Relaxed structures from a DFT study of a free-standing (100) film of 8 cation layers cut from tetragonal (P42/nmc) HfO2; indexed on a 3.6 × 3.6 × 5.2 Å cell, at +1.5% biaxial strain, bare

They can include metastable forms, forms that only their symmetry keeps from distorting, and reference structures, such as a clean host or a free molecule. Many lattices were held, and may come from another functional. Learned potentials proposed many of the starting structures, and made any amorphous part.

A bulk crystal (HfO2), relaxed in r2SCAN+rVV10 with the lattice of the film's plane held:
{"group": "Pmmn", "origin": 2, "cell": {"a": 3.523, "b": 3.619, "c": 5.234}, "sites": [["Hf", "2a", 0.25, 0.25, 0.7477], ["O", "2b", 0.25, 0.75, 0.053], ["O", "2b", 0.25, 0.75, 0.555]]}

A film (16 Hf and 32 O atoms), relaxed in r2SCAN+rVV10:
48
Lattice="5.2344 0 0 0 7.2375 0 0 0 26.9" pbc="T T F"
O 0.186 1.807 7.016
O 0.186 5.426 7.016
O 2.602 1.808 7.075
O 2.602 5.427 7.075
Hf 1.311 3.617 7.406
Hf 1.311 7.236 7.406
Hf 3.996 1.808 8.518
Hf 3.996 5.427 8.518
O 5.101 3.617 8.788
O 5.101 7.236 8.788
O 2.602 3.618 8.938
O 2.602 7.236 8.938
O 3.668 1.808 10.643
O 3.668 5.427 10.643
O 1.168 1.808 10.794
O 1.168 5.427 10.794
Hf 2.174 3.618 11.004
Hf 2.174 7.237 11.004
Hf 4.908 1.808 12.253
Hf 4.908 5.427 12.253
O 0.689 3.618 12.471
O 0.689 7.236 12.471
O 3.425 -0.001 12.585
O 3.425 3.618 12.585
O 4.43 1.808 14.314
O 4.43 5.427 14.314
O 1.932 1.809 14.429
O 1.932 5.428 14.429
Hf 2.948 0 14.647
Hf 2.948 3.618 14.647
Hf 0.448 1.809 15.896
Hf 0.448 5.428 15.896
O 1.454 0 16.105
O 1.454 3.618 16.105
O 4.189 0 16.257
O 4.189 3.619 16.257
O 0.02 1.809 17.962
O 0.02 5.428 17.962
O 2.756 1.81 18.113
O 2.756 5.428 18.113
Hf 3.86 0 18.382
Hf 3.86 3.619 18.382
Hf 1.31 1.809 19.494
Hf 1.31 5.428 19.494
O 0.02 0 19.825
O 0.02 3.619 19.825
O 2.436 0 19.884
O 2.436 3.619 19.884
